Relaxed structures from a DFT study of amorphous LuSi; melt-quenched

They can include metastable forms, forms that only their symmetry keeps from distorting, and reference structures, such as a clean host or a free molecule. Many lattices were held, and may come from another functional. Learned potentials proposed many of the starting structures, and made any amorphous part.

A cell of the glass (70 Lu and 70 Si atoms), relaxed in PBEsol with its volume free:
140
Lattice="14.2902 0 0 0 14.2902 0 0 0 14.2902" pbc="T T T"
Si 5.681 12.392 0.347
Lu 0.515 6.633 0.413
Lu 4.073 10.051 0.5
Si 3.258 7.182 0.649
Si 1.911 12.397 0.571
Lu 9.433 12.837 0.888
Lu 1.543 1.002 1.112
Si 8.317 3.201 1.13
Si 7.02 8.639 1.111
Lu 6.505 0.726 1.161
Si 14.047 9.524 1.188
Si 4.871 5.418 1.343
Si 12.432 5.596 1.3
Lu 12.122 0.952 1.568
Si 10.371 6.725 1.561
Si 1.336 3.75 1.733
Lu 9.671 9.364 1.917
Lu 7.679 5.894 2.007
Si 9.208 1.28 2.319
Lu 4.121 2.893 2.303
Si 14.224 13.381 2.272
Si 1.732 8.374 2.361
Lu 12.268 11.497 2.548
Lu 10.518 4.058 2.632
Lu 6.713 10.999 2.649
Lu 4.006 13.103 2.632
Lu 4.888 7.791 2.856
Lu 1.256 10.991 3.018
Lu 12.864 7.815 3.086
Lu 2.347 5.78 3.314
Si 4.053 10.354 3.255
Si 10.543 13.672 3.308
Si 9.446 11.615 3.485
Lu 13.567 4.101 3.591
Si 7.483 8.352 3.566
Si 5.365 5.075 3.653
Si 5.468 1.032 3.847
Si 1.798 2.976 3.931
Lu 7.362 2.977 3.905
Si 12.716 14.078 4.084
Si 3.089 0.959 4.215
Lu 7.836 13.783 4.281
Si 11.086 9.841 4.41
Lu 9.888 7.298 4.467
Si 0.866 8.724 4.782
Lu 10.758 1.734 4.852
Si 9.266 4.645 5.003
Si 13.474 10.672 5.043
Si 3.185 11.644 5.037
Lu 1.059 13.429 5.023
Si 0.106 6.446 5.092
Si 12.049 5.841 5.225
Si 5.726 12.048 5.166
Si 4.238 6.452 5.316
Lu 4.051 3.51 5.628
Lu 7.06 6.307 5.646
Lu 8.306 10.133 5.586
Lu 4.679 9.22 5.75
Lu 10.81 12.629 5.898
Si 12.23 3.655 6.259
Si 13.116 14.249 6.446
Lu 0.538 2.403 6.538
Lu 12.375 8.42 6.516
Si 3.03 0.872 6.614
Si 8.977 0.429 6.715
Lu 6.097 0.901 6.711
Lu 2.017 7.257 6.932
Lu 1.527 10.469 7.017
Lu 8.745 3.085 7.308
Si 6.223 10.927 7.318
Lu 10.321 5.803 7.432
Lu 4.127 12.665 7.481
Si 6.081 3.686 7.587
Si 2.279 4.577 7.62
Si 9.195 8.323 7.648
Si 6.719 8.587 7.649
Si 10.425 10.464 7.567
Lu 13.807 5.483 7.751
Lu 13.027 11.546 7.928
Lu 11.468 1.412 8.104
Lu 4.88 6.229 8.078
Lu 1.111 13.89 8.327
Si 7.663 5.495 8.371
Si 14.092 8.673 8.621
Lu 3.761 2.418 8.901
Si 10.678 12.764 9.005
Lu 4.371 9.51 9.118
Lu 8.204 10.934 9.214
Si 0.993 3.585 9.316
Si 5.672 14.162 9.342
Si 14.026 1.671 9.394
Lu 8.513 0.367 9.535
Si 2.585 11.817 9.532
Si 11.899 6.229 9.592
Si 1.927 8.118 9.613
Lu 11.308 8.984 9.86
Si 3.368 14.085 10.101
Lu 7.582 7.677 10.296
Lu 2.697 5.388 10.446
Lu 6.205 4.43 10.538
Lu 9.51 4.819 10.477
Lu 0.477 10.464 10.646
Si 10.347 2.182 10.741
Si 12.295 11.664 10.683
Lu 12.772 3.825 10.753
Si 4.887 7.058 10.785
Lu 12.445 0.122 10.943
Si 6.96 12.734 11.027
Lu 14.03 7.157 11.161
Si 9.253 9.708 11.508
Lu 1.546 2.115 11.678
Si 4.133 3.162 11.736
Si 11.286 6.607 11.826
Si 5.356 9.185 11.769
Lu 4.323 11.776 11.773
Lu 9.776 12.451 11.757
Lu 5.421 0.701 11.942
Lu 1.448 13.332 12.052
Si 0.688 4.811 12.289
Lu 2.741 8.217 12.321
Si 7.796 5.438 12.573
Si 11.698 2.131 12.867
Si 0.198 9.103 13.117
Si 1.904 10.809 13.062
Lu 9.033 1.426 13.316
Lu 7.313 10.519 13.255
Si 7.434 13.419 13.265
Si 13.774 0.666 13.416
Lu 9.1 7.678 13.379
Lu 5.721 7.022 13.516
Si 11.307 14.034 13.494
Lu 10.387 4.611 13.706
Si 10.296 10.47 13.727
Lu 13.219 11.877 13.67
Lu 6.127 3.592 13.834
Si 3.861 1.876 13.932
Lu 2.881 4.55 13.879
Lu 12.06 8.216 14.04
Si 3.736 13.748 13.984
Lu 13.625 3.503 14.201

A cell of the glass (70 Lu and 70 Si atoms), relaxed in PBEsol with its volume free:
140
Lattice="14.2526 0 0 0 14.2526 0 0 0 14.2526" pbc="T T T"
Lu 14.158 1.495 0.033
Lu 5.577 3.468 0.051
Si 11.343 1.446 0.255
Lu 1.67 9.199 0.324
Lu 9.753 7.274 0.444
Si 7.015 5.954 0.603
Si 13.244 10.453 0.582
Lu 3.827 6.406 0.664
Si 4.485 9.122 0.798
Si 0.515 5.813 0.925
Lu 8.708 2.323 1.205
Si 8.232 9.578 1.186
Lu 2.281 3.004 1.337
Si 3.365 11.436 1.272
Si 6.609 14.063 1.324
Si 11.624 8.92 1.716
Si 8.963 11.776 1.718
Si 1.792 0.192 1.803
Si 9.937 4.718 1.927
Si 13.975 3.841 2.046
Si 10.509 0.045 2.089
Lu 6.14 11.153 2.295
Si 13.077 0.057 2.38
Lu 0.71 11.869 2.421
Si 3.914 4.521 2.622
Lu 6.605 7.912 2.571
Lu 11.602 11.775 2.605
Lu 12.18 6.21 2.654
Si 6.583 1.738 2.788
Lu 11.64 2.5 2.967
Lu 6.775 4.622 3.125
Si 1.766 9.079 3.126
Lu 4.321 13.9 3.087
Si 9.062 6.645 3.21
Si 4.472 2.433 3.43
Lu 1.512 6.142 3.526
Lu 9.53 9.503 3.607
Si 4.555 6.367 3.677
Si 3.235 11.217 3.675
Lu 8.293 13.832 3.726
Lu 0.73 1.923 3.979
Lu 13.146 9.051 4.051
Si 13.319 4.236 4.356
Lu 9.689 4.407 4.745
Si 13.565 11.764 4.729
Lu 4.266 8.698 4.801
Si 6.875 9.64 4.811
Si 10.759 7.224 4.902
Lu 11.735 13.966 5.136
Si 3.578 1.315 5.296
Si 11.254 11.12 5.298
Lu 1.736 13.366 5.294
Si 9.736 1.697 5.469
Lu 3.936 4.344 5.512
Lu 6.613 1.967 5.629
Lu 1.44 10.111 5.605
Si 0.912 4.512 5.905
Lu 4.805 11.609 5.895
Si 6.863 4.687 5.986
Lu 13.144 6.369 6.085
Lu 8.059 7.314 6.126
Si 6.759 13.455 6.091
Si 13.942 0.685 6.48
Lu 8.513 11.032 6.554
Lu 12.19 2.937 6.703
Si 5.342 6.607 6.861
Si 10.42 5.911 6.954
Lu 1.844 2.307 7.138
Lu 2.203 6.992 7.108
Lu 11.171 8.951 7.112
Si 13.983 8.665 7.31
Si 3.471 9.598 7.334
Lu 13.605 11.993 7.517
Si 10.867 12.121 7.478
Lu 8.998 3.495 7.713
Si 2.4 11.886 7.657
Lu 8.937 14.191 7.74
Lu 4.317 0.13 7.862
Lu 5.988 9.174 8.029
Si 6.533 12.135 8.11
Si 1.349 14.108 8.126
Si 3.063 4.742 8.35
Si 12.143 5.262 8.427
Si 6.737 1.6 8.497
Lu 5.813 4.144 8.578
Si 8.663 8.916 8.581
Si 10.629 1.648 9.097
Lu 0.417 4.253 9.196
Si 4.291 6.751 9.156
Si 13.235 9.862 9.211
Lu 13.32 0.999 9.259
Si 3.393 2.646 9.287
Lu 1.648 9.329 9.33
Lu 10.057 6.794 9.683
Lu 4.332 11.517 9.716
Si 6.637 13.851 9.759
Lu 10.668 10.389 9.871
Si 8.334 4.65 10.072
Lu 13.297 7.239 10.089
Si 1.798 6.536 10.227
Lu 1.176 12.396 10.234
Lu 6.838 7.002 10.323
Si 12.452 12.777 10.316
Lu 11.231 3.886 10.623
Lu 8.334 1.82 10.84
Si 5.842 9.558 10.927
Lu 7.874 11.393 10.99
Lu 1.788 1.346 11.129
Lu 5.07 1.633 11.16
Lu 3.809 4.717 11.162
Si 6.461 4.082 11.439
Si 13.64 2.819 11.597
Lu 11.43 0.837 11.715
Si 8.974 8.61 11.705
Si 3.503 13.386 11.704
Si 10.573 12.377 11.811
Lu 3.817 7.986 11.858
Si 11.342 8.461 11.851
Si 2.128 10.298 11.914
Lu 13.438 10.485 11.937
Si 0.921 8.096 12.039
Si 13.947 13.867 12.001
Si 6.195 13.448 12.086
Si 11.381 6.143 12.286
Lu 0.872 5.014 12.534
Lu 8.686 5.149 12.758
Si 5.75 5.989 12.8
Si 9.869 2.667 12.975
Si 3.11 2.859 13.068
Lu 4.718 11.171 13.056
Lu 6.798 8.574 13.417
Si 6.817 1.109 13.451
Lu 1.557 12.583 13.64
Lu 10.308 10.33 13.729
Lu 9.085 13.732 13.839
Lu 13.074 7.687 13.893
Si 7.514 11.353 13.926
Lu 4.093 0.312 14.13
Lu 12.044 4.185 14.132
Lu 12.339 13.05 14.107

A cell of the glass (70 Lu and 70 Si atoms), relaxed in PBEsol with its volume free:
140
Lattice="14.2413 0 0 0 14.2413 0 0 0 14.2413" pbc="T T T"
Lu 14.145 3.831 0.048
Lu 7.756 4.32 0.15
Si 6.292 7.14 0.132
Lu 10.929 3.971 0.299
Si 9.452 6.461 0.321
Si 5.676 12.384 0.444
Si 12.106 6.474 0.495
Lu 11.482 11.939 0.666
Lu 2.841 12.703 0.685
Lu 3.081 1.983 0.759
Si 9.008 1.852 0.992
Lu 12.215 1.196 1.17
Lu 10.385 8.806 1.319
Si 1.88 5.429 1.583
Si 0.755 0.688 1.732
Lu 4.731 5.321 1.735
Lu 2.547 8.52 1.721
Si 5.156 13.987 2.133
Si 12.838 9.731 2.404
Lu 8.301 13.506 2.408
Lu 7.37 7.75 2.456
Si 8.35 10.447 2.451
Si 12.454 4.309 2.637
Lu 13.865 7.01 2.595
Lu 14.088 12.294 2.576
Lu 6.202 2.328 2.679
Si 7.321 4.962 2.845
Lu 0.782 3.242 2.956
Lu 5.531 10.935 3.042
Si 11.317 13.661 2.985
Lu 10.007 5.739 3.123
Si 2.577 11.35 3.24
Si 4.648 7.594 3.436
Lu 10.441 2.349 3.499
Si 3.509 3.26 3.539
Si 0.776 9.747 3.545
Si 11.478 8.128 3.739
Lu 10.767 11.086 3.723
Lu 2.711 0.075 3.823
Lu 2.477 5.872 4.365
Lu 13.558 0.529 4.506
Si 8.125 1.268 4.457
Si 8.197 3.627 4.575
Si 8.165 11.571 4.616
Lu 6.132 13.64 4.847
Si 13.052 3.288 4.878
Si 6.186 8.677 4.944
Lu 5.615 4.623 5.062
Si 4.508 1.778 5.163
Lu 9.134 8.708 5.17
Lu 3.066 9.223 5.185
Lu 12.573 6.056 5.403
Si 3.912 11.938 5.389
Lu 13.037 9.464 5.525
Lu 9.913 13.798 5.488
Si 12.459 12.229 5.594
Si 10.5 4.232 5.794
Si 4.57 6.944 5.833
Si 0.763 7.451 5.827
Lu 1.033 11.904 5.78
Lu 1.757 2.873 5.929
Si 11.617 1.775 5.971
Lu 6.445 10.837 6.715
Si 1.226 0.319 6.792
Lu 6.69 1.914 6.79
Si 7.979 4.433 6.8
Si 0.766 5.313 6.905
Si 4.25 3.222 7.105
Lu 7.068 7.067 7.12
Lu 10.221 11.125 7.091
Si 1.098 9.391 7.218
Lu 4.018 14.034 7.266
Si 11.253 8.443 7.443
Si 4.853 8.74 7.379
Si 7.519 13.44 7.507
Lu 9.611 2.177 7.643
Lu 12.7 3.734 7.71
Lu 12.766 13.98 7.671
Lu 2.761 7.074 8.018
Lu 10.029 5.865 8.11
Si 8.881 8.862 8.216
Lu 3.404 10.827 8.416
Si 1.317 12.738 8.438
Si 9.769 13.714 8.436
Si 0.29 1.879 8.485
Lu 13.654 7.26 8.557
Lu 13.417 10.812 8.663
Si 4.724 1.88 9.003
Lu 2.346 3.718 9
Si 5.888 12.399 9.021
Lu 6.133 4.475 9.057
Si 11.09 12.086 9.489
Si 1.395 9.26 9.562
Si 8.603 3.33 9.852
Si 10.923 3.41 9.907
Si 8.049 7.04 9.869
Lu 2.252 0.581 10.012
Lu 7.232 0.797 9.951
Si 11.982 5.511 9.987
Lu 5.527 8.242 9.993
Lu 8.383 11.531 10.077
Si 3.753 5.805 10.346
Lu 10.933 8.632 10.334
Si 14.049 13.35 10.262
Lu 11.629 0.628 10.351
Si 1.3 5.844 10.385
Lu 13.863 3.346 10.864
Si 13.717 9.092 10.978
Si 4.144 10.32 11.132
Lu 1.631 11.604 11.469
Lu 4.562 2.518 11.628
Lu 9.583 5.39 11.65
Si 7.201 3.388 11.732
Si 6.514 10.293 11.742
Lu 12.425 11.663 11.801
Lu 5.244 12.853 11.756
Lu 2.279 8.102 11.877
Si 8.256 13.618 12.032
Lu 13.404 6.373 12.123
Lu 5.701 5.698 12.236
Si 1.843 2.288 12.293
Lu 9.532 1.994 12.352
Lu 8.141 8.224 12.606
Si 3.078 0.211 12.688
Si 12.295 2.149 12.826
Lu 2.525 4.903 12.881
Lu 0.149 0.161 13.05
Si 10.958 7.642 12.961
Si 10.46 10.007 12.954
Si 11.513 14.07 12.97
Lu 4.83 9.759 13.822
Lu 6.571 0.818 13.876
Si 3.898 7.104 13.93
Lu 13.438 9.112 13.867
Si 1.953 10.233 13.872
Lu 8.098 11.396 13.866
Si 0.126 11.764 13.974
Si 5.188 3.421 14.103
Si 9.44 13.933 14.131
Si 0.878 6.858 14.211

A cell of the glass (96 Lu and 96 Si atoms), relaxed in PBEsol with the lattice free:
192
Lattice="-14.4309 5.1035 -0.0003 -4.1226 -10.205 -11.1806 -4.1209 -10.2021 11.1774" pbc="T T T"
Si -6.185 -9.405 -10.249
Lu -14.431 -6.543 -10.25
Si -6.183 -11.004 -8.386
Lu -12.368 -8.763 -8.386
Lu -8.245 -8.763 -8.386
Lu -4.122 -8.764 -8.386
Si -16.491 -5.901 -8.386
Si -12.368 -5.902 -8.386
Si -8.245 -5.902 -8.386
Lu -14.43 -3.66 -8.386
Lu -12.369 -11.645 -6.524
Lu -8.246 -11.645 -6.523
Si -18.554 -9.403 -6.523
Si -14.431 -9.403 -6.523
Si -10.308 -9.404 -6.523
Si -6.185 -9.404 -6.522
Lu -18.554 -6.542 -6.523
Lu -14.431 -6.542 -6.523
Lu -10.308 -6.543 -6.523
Lu -6.185 -6.543 -6.523
Si -16.493 -4.301 -6.522
Si -12.37 -4.302 -6.522
Si -8.247 -4.302 -6.522
Lu -16.493 -1.44 -6.523
Lu -10.305 -13.864 -4.66
Lu -6.182 -13.865 -4.66
Si -18.551 -11.002 -4.661
Si -14.428 -11.003 -4.66
Si -10.305 -11.003 -4.66
Si -6.182 -11.004 -4.66
Lu -16.49 -8.762 -4.66
Lu -12.367 -8.762 -4.66
Lu -8.244 -8.762 -4.66
Lu -4.121 -8.763 -4.659
Si -16.49 -5.901 -4.66
Si -12.367 -5.901 -4.66
Si -8.244 -5.901 -4.66
Si -4.122 -5.902 -4.659
Lu -14.429 -3.66 -4.659
Lu -10.306 -3.66 -4.659
Lu -6.184 -3.661 -4.659
Si -14.429 -0.799 -4.659
Lu -10.306 -16.746 -2.798
Si -16.492 -14.505 -2.797
Si -12.369 -14.505 -2.797
Si -8.246 -14.505 -2.797
Lu -20.614 -11.643 -2.798
Lu -16.491 -11.644 -2.798
Lu -12.368 -11.644 -2.797
Lu -8.246 -11.644 -2.797
Si -18.554 -9.402 -2.796
Si -14.43 -9.403 -2.796
Si -10.308 -9.403 -2.796
Si -6.185 -9.404 -2.796
Lu -18.554 -6.541 -2.797
Lu -14.43 -6.542 -2.797
Lu -10.307 -6.542 -2.797
Lu -6.185 -6.543 -2.796
Si -16.493 -4.301 -2.796
Si -12.37 -4.301 -2.796
Si -8.247 -4.301 -2.796
Si -4.124 -4.302 -2.795
Lu -16.493 -1.44 -2.796
Lu -12.37 -1.44 -2.796
Lu -8.247 -1.441 -2.796
Si -14.432 0.801 -2.795
Lu -8.243 -18.966 -0.934
Si -16.489 -16.104 -0.935
Si -12.366 -16.105 -0.935
Si -8.243 -16.105 -0.935
Lu -18.551 -13.863 -0.935
Lu -14.428 -13.864 -0.934
Lu -10.305 -13.864 -0.934
Lu -6.182 -13.864 -0.933
Si -18.551 -11.002 -0.935
Si -14.428 -11.002 -0.934
Si -10.305 -11.003 -0.934
Si -6.182 -11.003 -0.934
Lu -16.49 -8.761 -0.934
Lu -12.367 -8.762 -0.933
Lu -8.244 -8.762 -0.933
Lu -4.121 -8.762 -0.933
Si -16.49 -5.9 -0.934
Si -12.367 -5.901 -0.934
Si -8.244 -5.901 -0.933
Si -4.121 -5.902 -0.933
Lu -14.429 -3.659 -0.933
Lu -10.306 -3.66 -0.932
Lu -6.183 -3.66 -0.932
Lu -2.06 -3.661 -0.932
Si -14.429 -0.798 -0.933
Si -10.306 -0.799 -0.933
Si -6.183 -0.799 -0.933
Si -2.06 -0.8 -0.932
Lu -12.368 1.442 -0.932
Lu -8.245 1.442 -0.932
Lu -14.429 -16.746 0.928
Lu -10.306 -16.746 0.928
Si -20.614 -14.504 0.929
Si -16.491 -14.504 0.929
Si -12.368 -14.505 0.929
Si -8.245 -14.505 0.93
Lu -20.614 -11.643 0.928
Lu -16.491 -11.643 0.929
Lu -12.368 -11.644 0.929
Lu -8.245 -11.644 0.929
Si -18.553 -9.402 0.93
Si -14.43 -9.403 0.93
Si -10.307 -9.403 0.93
Si -6.185 -9.403 0.931
Lu -18.553 -6.541 0.929
Lu -14.43 -6.541 0.93
Lu -10.307 -6.542 0.93
Lu -6.185 -6.542 0.93
Si -16.492 -4.3 0.931
Si -12.369 -4.301 0.931
Si -8.247 -4.301 0.931
Si -4.124 -4.302 0.931
Lu -16.493 -1.439 0.93
Lu -12.369 -1.44 0.93
Lu -8.247 -1.44 0.931
Lu -4.124 -1.441 0.931
Si -14.432 0.801 0.931
Si -10.309 0.801 0.931
Si -6.186 0.801 0.932
Lu -14.432 3.663 0.931
Si -8.243 -16.105 2.792
Lu -14.428 -13.863 2.792
Lu -10.305 -13.863 2.792
Lu -6.182 -13.864 2.793
Si -18.551 -11.001 2.792
Si -14.428 -11.002 2.792
Si -10.305 -11.002 2.792
Si -6.182 -11.003 2.793
Lu -16.49 -8.761 2.793
Lu -12.367 -8.761 2.793
Lu -8.244 -8.762 2.793
Lu -4.121 -8.762 2.794
Si -16.49 -5.9 2.793
Si -12.367 -5.9 2.793
Si -8.244 -5.901 2.793
Si -4.121 -5.901 2.794
Lu -14.429 -3.659 2.794
Lu -10.306 -3.659 2.794
Lu -6.183 -3.66 2.794
Lu -2.06 -3.66 2.795
Si -14.429 -0.798 2.794
Si -10.306 -0.798 2.794
Si -6.183 -0.799 2.794
Lu -12.368 1.443 2.794
Si -8.245 -14.505 4.656
Lu -16.491 -11.643 4.655
Lu -12.368 -11.643 4.655
Lu -8.245 -11.643 4.656
Si -18.553 -9.401 4.656
Si -14.43 -9.402 4.656
Si -10.307 -9.402 4.656
Si -6.184 -9.403 4.657
Lu -18.553 -6.54 4.655
Lu -14.43 -6.541 4.656
Lu -10.307 -6.541 4.656
Lu -6.184 -6.542 4.657
Si -16.492 -4.3 4.657
Si -12.369 -4.3 4.657
Si -8.246 -4.301 4.657
Si -4.123 -4.301 4.658
Lu -16.492 -1.439 4.657
Lu -12.369 -1.439 4.657
Lu -6.182 -13.863 6.519
Si -14.427 -11.001 6.518
Si -10.305 -11.002 6.519
Si -6.182 -11.002 6.519
Lu -16.489 -8.76 6.519
Lu -12.366 -8.761 6.519
Lu -8.244 -8.761 6.52
Lu -4.121 -8.762 6.52
Si -16.49 -5.899 6.519
Si -12.367 -5.9 6.519
Si -8.244 -5.9 6.52
Si -4.121 -5.901 6.52
Lu -14.429 -3.658 6.52
Lu -10.305 -3.659 6.52
Lu -8.245 -11.643 8.382
Si -14.43 -9.401 8.382
Si -10.307 -9.402 8.383
Si -6.184 -9.402 8.383
Lu -18.553 -6.54 8.382
Lu -14.43 -6.54 8.382
Lu -10.307 -6.541 8.382
Si -16.492 -4.299 8.383
Lu -8.243 -8.761 10.246
Si -16.489 -5.899 10.245
